Relaxed structures: Fm-3m Na2S(110) on P21/m PbTi3O7(100)

3 cells of Na2S(110) on 2 of PbTi3O7(100), with [1-1-2] along [010]; the film is strained by −4.0% and −4.4% in the plane and +2.7% along its normal. The learned potential PET-MAD placed the film on the substrate, for up to three pairs of terminations. DFT then relaxed up to 6 Å on each side of the interface, with the rest of the substrate held and the rest of the film rigid, and the same atoms of each slab alone.

The interface (48 Na, 84 O, 12 Pb, 24 S and 36 Ti atoms), relaxed in r2SCAN+rVV10:
204
Lattice="7.6159 0 0 0 10.7219 0 0 0 51.2" pbc="T T F"
Pb 2.676 4.617 6.851
Pb 6.484 4.617 6.851
O 1.058 6.358 7.196
O 4.866 6.358 7.196
O 0.904 3.631 7.853
O 4.712 3.631 7.853
O 0.967 9.135 8.289
O 4.775 9.135 8.289
O 2.85 0.628 8.415
O 6.658 0.628 8.415
Ti 0.983 7.157 8.744
Ti 4.791 7.157 8.744
Ti 2.87 9.646 8.658
Ti 6.678 9.646 8.658
O 2.878 7.548 9.11
O 6.686 7.548 9.11
Ti 0.921 3.531 9.677
Ti 4.729 3.531 9.677
O 0.952 5.494 9.735
O 4.76 5.494 9.735
O 2.834 3.2 9.821
O 6.642 3.2 9.821
O 0.935 1.581 10.172
O 4.743 1.581 10.172
Ti 2.84 1.295 10.313
Ti 6.648 1.295 10.313
O 2.861 9.925 10.496
O 6.669 9.925 10.496
O 0.963 7.807 11.043
O 4.771 7.807 11.043
Ti 2.865 8.136 11.358
Ti 6.673 8.136 11.358
O 0.942 3.971 11.703
O 4.75 3.971 11.703
Ti 0.963 5.779 11.675
Ti 4.771 5.779 11.675
O 2.862 6.202 11.692
O 6.67 6.202 11.692
O 2.846 1.447 12.174
O 6.654 1.447 12.174
O 2.856 8.655 13.035
O 6.664 8.655 13.035
Pb 0.952 0.259 13.278
Pb 4.76 0.259 13.278
Pb 2.856 3.487 13.369
Pb 6.664 3.487 13.369
O 0.952 5.813 13.611
O 4.76 5.813 13.611
O 0.952 2.308 14.407
O 4.76 2.308 14.407
O 2.856 10.488 14.948
O 6.664 10.488 14.948
O 0.952 8.257 14.994
O 4.76 8.257 14.994
Ti 2.856 8.668 14.973
Ti 6.664 8.668 14.973
Ti 0.952 6.254 15.326
Ti 4.76 6.254 15.326
O 2.856 6.673 15.648
O 6.664 6.673 15.648
O 0.952 4.526 16.149
O 4.76 4.526 16.149
Ti 0.952 2.537 16.247
Ti 4.76 2.537 16.247
O 2.856 2.223 16.411
O 6.664 2.223 16.411
O 0.952 0.587 16.753
O 4.76 0.587 16.753
Ti 2.856 0.273 16.917
Ti 6.664 0.273 16.917
O 2.856 9.005 17.015
O 6.664 9.005 17.015
O 0.952 6.858 17.516
O 4.76 6.858 17.516
Ti 2.856 7.278 17.838
Ti 6.664 7.278 17.838
O 0.952 3.043 18.215
O 4.76 3.043 18.215
Ti 0.952 4.864 18.191
Ti 4.76 4.864 18.191
O 2.856 5.274 18.17
O 6.664 5.274 18.17
O 2.856 0.502 18.756
O 6.664 0.502 18.756
O 2.856 7.719 19.553
O 6.664 7.719 19.553
Pb 0.952 10.045 19.795
Pb 4.76 10.045 19.795
Pb 2.856 2.55 19.886
Pb 6.664 2.55 19.886
O 0.952 4.876 20.129
O 4.76 4.876 20.129
O 4.782 1.393 20.913
O 0.97 1.329 21.033
O 2.833 9.526 21.449
O 0.944 7.299 21.489
O 4.762 7.317 21.509
Ti 2.881 7.708 21.5
Ti 6.646 7.752 21.495
O 6.75 9.556 21.476
Ti 0.955 5.399 21.796
Ti 4.738 5.271 21.866
O 2.835 5.683 22.105
O 6.657 5.714 22.181
O 0.942 3.567 22.664
O 4.79 3.568 22.651
Ti 4.806 1.642 22.758
Ti 0.994 1.504 22.862
O 2.901 1.252 22.956
O 6.698 1.269 23.003
O 4.82 10.366 23.114
Ti 2.984 10.025 23.403
O 2.861 8.002 23.463
O 6.659 8.06 23.472
Ti 6.636 10.045 23.492
O 0.99 10.36 23.489
O 4.697 5.796 23.978
O 0.948 5.988 24.125
Ti 6.587 6.326 24.292
Ti 0.957 3.893 24.468
Ti 2.863 6.362 24.475
O 4.757 2.154 24.707
O 1.047 2.212 24.892
Ti 4.745 3.866 24.923
O 2.799 4.38 24.918
O 6.716 4.37 24.963
O 3.233 9.969 25.175
O 6.478 10.054 25.329
O 6.095 6.898 25.849
Pb 1.14 9.139 25.863
O 3.018 7.03 26.096
Na 4.018 1.006 26.386
Pb 4.99 8.763 26.444
Na 7.067 5.074 27.331
S 4.627 3.64 27.42
Na 1.859 2.633 27.517
Na 4.559 6.244 27.898
S 2.019 10.672 28.025
Na 2.142 7.826 28.24
Na 7.005 10.318 28.221
S 7.17 7.583 28.383
Na 5.856 2.751 29.965
S 0.803 3.625 30.004
Na 3.357 4.387 30.264
Na 3.366 9.927 30.299
Na 0.868 0.952 30.422
Na 0.74 6.284 30.42
S 3.412 7.094 30.386
S 5.866 0.148 30.485
Na 5.872 8.171 30.542
S 2.092 0.033 32.713
Na 4.66 0.903 32.714
Na 2.063 2.739 32.714
S 4.631 3.607 32.713
Na 7.199 4.477 32.714
Na 4.602 6.313 32.714
S 7.169 7.181 32.713
Na 2.122 8.051 32.714
Na 7.141 9.886 32.714
S 5.9 0.033 35.065
Na 0.852 0.903 35.066
Na 5.871 2.739 35.065
S 0.823 3.607 35.065
Na 3.391 4.477 35.066
Na 0.794 6.313 35.065
S 3.362 7.181 35.065
Na 5.93 8.051 35.066
Na 3.333 9.886 35.065
S 2.092 0.033 37.417
Na 4.66 0.903 37.418
Na 2.063 2.739 37.417
S 4.631 3.607 37.417
Na 7.199 4.477 37.418
Na 4.602 6.313 37.417
S 7.169 7.181 37.417
Na 2.122 8.051 37.418
Na 7.141 9.886 37.417
S 5.9 0.033 39.769
Na 0.852 0.903 39.77
Na 5.871 2.739 39.769
S 0.823 3.607 39.769
Na 3.391 4.477 39.77
Na 0.794 6.313 39.769
S 3.362 7.181 39.769
Na 5.93 8.051 39.77
Na 3.333 9.886 39.769
Na 4.671 0.896 42.096
Na 2.054 2.745 42.097
Na 7.209 4.47 42.096
Na 4.593 6.319 42.097
Na 2.132 8.044 42.096
Na 7.131 9.893 42.097
S 2.093 0.034 42.16
S 4.632 3.608 42.16
S 7.171 7.182 42.16
S 5.904 0.036 44.407
Na 0.771 0.962 44.426
Na 5.96 2.681 44.422
S 0.827 3.61 44.407
Na 3.309 4.536 44.426
Na 0.883 6.255 44.422
S 3.365 7.184 44.407
Na 5.848 8.11 44.426
Na 3.421 9.829 44.422

The strained slab of Fm-3m Na2S(110) alone (48 Na and 24 S atoms), relaxed in r2SCAN+rVV10:
72
Lattice="7.6159 0 0 0 10.7219 0 0 0 30.24" pbc="T T F"
Na 4.593 0.834 6.935
Na 2.167 2.553 6.941
Na 7.132 4.408 6.935
Na 4.705 6.126 6.941
Na 2.055 7.982 6.935
Na 7.244 9.7 6.941
S 4.649 3.481 6.955
S 7.187 7.055 6.955
S 2.11 10.629 6.955
S 0.838 3.48 9.203
S 3.377 7.054 9.203
S 5.916 10.627 9.203
Na 0.876 0.768 9.265
Na 5.876 2.616 9.264
Na 3.415 4.342 9.265
Na 0.799 6.19 9.264
Na 5.954 7.916 9.265
Na 3.338 9.764 9.264
Na 4.674 0.774 11.593
Na 2.077 2.61 11.592
S 4.645 3.478 11.592
Na 7.213 4.348 11.593
Na 4.616 6.184 11.592
S 7.183 7.052 11.592
Na 2.136 7.922 11.593
Na 7.155 9.758 11.592
S 2.106 10.626 11.592
Na 0.866 0.774 13.945
Na 5.885 2.61 13.944
S 0.837 3.478 13.944
Na 3.405 4.348 13.945
Na 0.808 6.184 13.944
S 3.376 7.052 13.944
Na 5.944 7.922 13.945
Na 3.347 9.758 13.944
S 5.914 10.626 13.944
Na 4.674 0.774 16.297
Na 2.077 2.61 16.296
S 4.645 3.478 16.296
Na 7.213 4.348 16.297
Na 4.616 6.184 16.296
S 7.183 7.052 16.296
Na 2.136 7.922 16.297
Na 7.155 9.758 16.296
S 2.106 10.626 16.296
Na 0.866 0.774 18.648
Na 5.885 2.61 18.648
S 0.837 3.478 18.648
Na 3.405 4.348 18.648
Na 0.808 6.184 18.648
S 3.376 7.052 18.648
Na 5.944 7.922 18.648
Na 3.347 9.758 18.648
S 5.914 10.626 18.648
Na 4.685 0.768 20.975
Na 2.068 2.616 20.976
S 4.646 3.479 21.039
Na 7.223 4.342 20.975
Na 4.607 6.19 20.976
S 7.185 7.053 21.039
Na 2.146 7.916 20.975
Na 7.145 9.764 20.976
S 2.107 10.627 21.039
Na 0.785 0.834 23.305
Na 5.974 2.552 23.301
S 0.841 3.481 23.286
Na 3.323 4.408 23.305
Na 0.897 6.126 23.301
S 3.379 7.055 23.286
Na 5.862 7.982 23.305
Na 3.435 9.7 23.301
S 5.918 10.629 23.286
